Relaxed structures from a DFT study of the aqueous cleavage of the Si-O bond of Si(CH3)-O at a corner of the cage Si4O6, whose other corners bear H (a cluster model of a low-k organosilicate) by HF; 3 further explicit waters

They can include metastable forms and fragments. Learned potentials proposed many of the starting structures.

The reactants' complex (1 C, 1 F, 13 H, 9 O and 4 Si atoms, singlet), relaxed in B3LYP-D4 in a continuum of water:
28
pbc="F F F"
C 0.558 0.611 -3.077
Si 0.663 1.114 -1.335
O 1.643 2.424 -1.023
Si 1.814 2.957 0.534
O 2.324 1.623 1.384
Si 1.412 0.246 1.301
O -0.115 0.714 1.772
Si -0.827 1.98 0.953
O 0.266 3.222 1.072
O -0.79 1.526 -0.634
O 1.262 -0.079 -0.32
F 0.083 -3.541 1.497
O -1.859 -1.607 2.19
O 0.043 -2.649 -0.749
O -2.397 -1.533 -0.526
H -0.095 -0.27 -3.173
H 0.144 1.429 -3.687
H 1.558 0.355 -3.459
H 2.689 4.11 0.675
H 1.94 -0.866 2.076
H -2.154 2.311 1.451
H -3.151 -2.102 -0.744
H -1.201 -2.327 2.116
H -1.318 -0.798 2.243
H 0.098 -3.182 0.537
H 0.63 -1.867 -0.747
H -2.344 -1.538 0.462
H -0.876 -2.262 -0.792

The products' complex (1 C, 1 F, 13 H, 9 O and 4 Si atoms, singlet), relaxed in B3LYP-D4 in a continuum of water:
28
pbc="F F F"
C 2.616 2.827 0.85
Si 1.173 1.714 0.84
O 1.028 0.816 -0.531
Si -0.177 0.762 -1.653
O -1.014 2.172 -1.437
Si -1.602 2.464 0.086
O -2.504 1.142 0.445
Si -2.517 -0.393 -0.177
O -1.235 -0.433 -1.245
O -2.343 -1.521 0.96
O -0.266 2.481 1.049
F 1.299 0.657 2.06
O 0.001 -1.948 2.039
O 1.488 -3.062 0.057
O -0.357 -3.067 -1.974
H 2.661 3.388 1.797
H 3.548 2.252 0.736
H 2.541 3.546 0.018
H 0.341 0.585 -3.003
H -2.358 3.705 0.19
H -3.774 -0.623 -0.89
H 0.006 -3.047 -2.873
H 0.564 -2.369 1.338
H 0.428 -1.094 2.218
H -1.444 -1.678 1.396
H 1.753 -3.975 0.249
H -0.726 -2.173 -1.832
H 0.87 -3.128 -0.713

An intermediate (1 C, 1 F, 13 H, 9 O and 4 Si atoms, singlet), relaxed in B3LYP-D4 in a continuum of water:
28
pbc="F F F"
C 0.371 -3.238 0.108
Si 0.247 -1.433 -0.333
O 1.247 -0.568 -1.411
Si 0.715 0.694 -2.298
O -0.427 0.119 -3.349
Si -1.657 -0.757 -2.629
O -2.407 0.364 -1.637
Si -1.449 0.966 -0.434
O -0.146 1.655 -1.227
O -0.829 -0.306 0.397
O -0.948 -1.819 -1.643
F 1.44 -1.042 0.959
O 1.435 3.04 0.662
O -0.869 0.509 3.07
O 1.514 1.083 2.305
H 0.663 -3.809 -0.788
H 1.076 -3.457 0.92
H -0.63 -3.601 0.395
H 1.775 1.443 -2.964
H -2.581 -1.302 -3.62
H -2.137 1.928 0.419
H 1.585 0.26 1.717
H 0.876 2.713 -0.075
H 0.986 3.833 0.998
H -0.92 -0.132 3.797
H -0.998 -0.008 2.245
H 0.594 0.966 2.737
H 1.474 1.902 1.679
